Relaxed structures: Ba on InP(001)

The contact is strained to fit the semiconductor's face, in one or more orientations, and the learned potential PET-MAD chose the terminations. DFT then relaxed each cell, with the semiconductor's middle held.

A periodic cell with two interfaces (Ba32In48P55), relaxed in r2SCAN:
135
Lattice="8.349 0 0 0 12.5235 0 -4.2468 -3.2323 42.0694" pbc="T T T"
P 0 2.087 0
P 4.175 2.087 0
P 0 6.262 0
P 4.175 6.262 0
P 0 10.436 0
P 4.175 10.436 0
In 2.087 2.087 1.476
In 6.262 2.087 1.476
In 2.087 6.262 1.476
In 6.262 6.262 1.476
In 2.087 10.436 1.476
In 6.262 10.436 1.476
P 2.087 0 2.952
P 6.262 0 2.952
P 2.087 4.175 2.952
P 6.262 4.175 2.952
P 2.087 8.349 2.952
P 6.262 8.349 2.952
In 0 0 4.428
In 4.175 0 4.428
In 0 4.174 4.428
In 4.175 4.174 4.428
In 0 8.349 4.428
In 4.175 8.349 4.428
P -0.063 2.091 5.929
P 4.22 6.247 5.877
P -0.029 6.254 5.903
P -0.034 10.45 5.895
P 4.242 10.457 5.88
P 4.233 2.091 5.956
In 2.08 2.12 7.302
In 2.115 6.268 7.284
In 2.119 10.426 7.251
In 6.254 6.214 7.442
In 6.271 10.561 7.466
In 6.267 2.094 7.569
P 2.024 8.36 8.718
P 1.959 -0.064 8.783
P 2.016 4.253 8.846
P 6.17 8.389 8.78
P 6.396 0.01 9.147
P 6.427 4.23 9.104
In 4.031 0.036 10.221
In 4.072 8.376 10.237
In 4.127 4.23 10.296
In -0.092 8.343 10.251
Ba 0.397 2.079 10.532
In 0.234 5.443 10.642
In 0.529 11.17 10.785
P 3.845 10.456 11.843
P 3.864 2.119 11.904
P 4.037 6.333 11.866
Ba 6.313 0.005 12.798
Ba 1.839 8.253 13.25
Ba 6.38 4.426 13.253
Ba 2.146 4.329 13.549
Ba 6.009 8.457 13.5
Ba 2.112 -0.113 13.689
P -0.023 2.145 13.869
P -0.222 6.501 15.104
P -0.733 10.867 15.132
P 3.665 7.936 16.017
Ba -0.261 1.046 16.671
Ba 0.885 9.241 17.069
Ba 5.151 10.383 17.088
Ba 1.828 5.68 17.238
Ba 5.951 6.193 17.262
Ba 3.987 2.032 17.536
Ba 2.155 -0.04 20.826
Ba 3.482 8.21 20.822
Ba -2.018 -0.127 21.005
Ba 0.417 3.994 20.961
Ba 4.579 4.012 21.259
Ba -0.692 8.167 21.28
Ba 4.499 -1.881 24.91
Ba 0.433 -1.897 24.972
Ba -1.717 2.185 25.01
Ba 2.351 5.883 25.05
Ba 2.405 2.083 25.126
Ba -1.791 5.904 25.076
P -1.703 -0.508 26.597
P 0.317 4.013 26.642
P 4.486 4.02 26.57
P 2.463 -0.618 26.882
Ba 4.632 1.107 28.402
Ba 0.263 1.138 28.538
Ba -1.955 9.433 28.651
Ba 2.411 5.005 28.994
Ba -1.764 5.078 28.973
Ba 2.381 9.875 29.479
P 4.279 7.399 30.057
P 0.121 7.55 30.096
In 2.71 0.522 31.042
In -3.048 -0.874 31.384
In -2.002 2.754 31.448
In 1.224 2.998 31.609
In -2.05 7.336 31.746
In 2.147 7.242 31.798
Ba 0.072 -1.132 32.299
P -2.109 5.042 32.956
P 2.078 5.042 33.034
P -2.253 0.905 33.231
P 2.103 9.338 33.18
P -2.192 9.418 33.184
P 1.889 1.185 33.4
In -0.049 5.111 34.497
In 4.18 5.109 34.539
In 4.041 1.017 34.75
In -0.031 9.117 34.72
In 4.117 9.273 34.722
In -0.216 1.012 34.879
P 4.113 7.155 36.139
P -0.073 -1.217 36.15
P 4.097 -1.13 36.169
P -0.086 3.138 36.178
P 4.115 3.113 36.174
P -0.076 7.083 36.164
In -2.16 -1.145 37.642
In 2.015 -1.145 37.642
In -2.16 3.029 37.642
In 2.015 3.029 37.642
In -2.16 7.204 37.642
In 2.015 7.204 37.642
P -2.16 0.942 39.118
P 2.015 0.942 39.118
P -2.16 5.117 39.118
P 2.015 5.117 39.118
P -2.16 9.291 39.118
P 2.015 9.291 39.118
In -0.072 0.942 40.594
In 4.102 0.942 40.594
In -0.072 5.117 40.594
In 4.102 5.117 40.594
In -0.072 9.291 40.594
In 4.102 9.291 40.594
